Computed properties of Cs3Rb2AuBiSb (R3m)

This crystal was derived from Cs3Rb2AuBi2 (R-3m; itself a constructed crystal) by replacing 50% of the Bi by Sb in an ordered pattern.

Structure relaxed by HSE06 in the program VASP. Relaxed separately: r2SCAN (VASP) and the machine-learned potential PET-OMAD-S.

Computing times, on virtual CPUs of a shared Intel Xeon server
Method | k-points | One run
HSE06 (VASP) | 2×2×2 | not given
r2SCAN (VASP) | 5×5×5 | not given
r2SCAN+D3(BJ) (GPAW) | 5×5×5 | 21 min on 8 CPUs
DD-PBE0 (VASP) | 3×3×3 | not given
PET-OMAD-S | n/a | under 1 s on 1 CPU
One run is the wall time to compute the 8-atom cell from scratch, at fixed geometry with those k-points, plus any analysis of its bands, orbitals and charges, which differs between methods. One run of DD-PBE0 (VASP) leaves out the run for its permittivity. Semilocal runs correct the energies, forces and stresses of HSE06 (VASP) for a coarse k-mesh, and a single run's time leaves them out.

Spin-orbit coupling is left out of the properties listed below, though the crystal holds Bi and Sb. The HSE06 k-mesh is coarse, which can put its gap about 0.1 eV off.

Band gap (eV): HSE06 gives 1.19, r2SCAN gives 1.12
Formation energy (eV/atom): HSE06 gives −0.488, r2SCAN gives −0.585, PET-OMAD-S gives −0.445
Volume per atom (Å³): HSE06 gives 45.07, r2SCAN gives 44.47, PET-OMAD-S gives 42.21
Bulk modulus (GPa): HSE06 gives 14, r2SCAN gives 15, PET-OMAD-S gives 14
Harmonic-mean electron mass (m_e): r2SCAN gives 0.200

In HSE06 the gap is indirect; the valence edge is mainly Bi p and Sb p. BEEF-vdW typically makes a semiconductor's gap 0.9 eV too narrow. BEEF-vdW in the program VASP disagrees on the band gap, giving 0.54 eV. AM05 in the program Quantum ESPRESSO disagrees on the band gap, giving 0.60 eV.

At 0 K, PBEsol in the program VASP finds no imaginary vibration at the zone centre.

The crystal is trigonal (R3m). Its primitive cell in extended XYZ format, in Å:
8
Lattice="3.2148 5.5681 0 -3.2148 5.5681 0 0 -3.7121 10.0713" pbc="T T T"
Rb 0 0 8.612
Rb 0 7.424 1.519
Cs 0 0 0.027
Cs 0 0 4.138
Cs 0 7.424 5.941
Au 0 3.712 4.969
Sb 0 3.712 2.308
Bi 0 3.712 7.735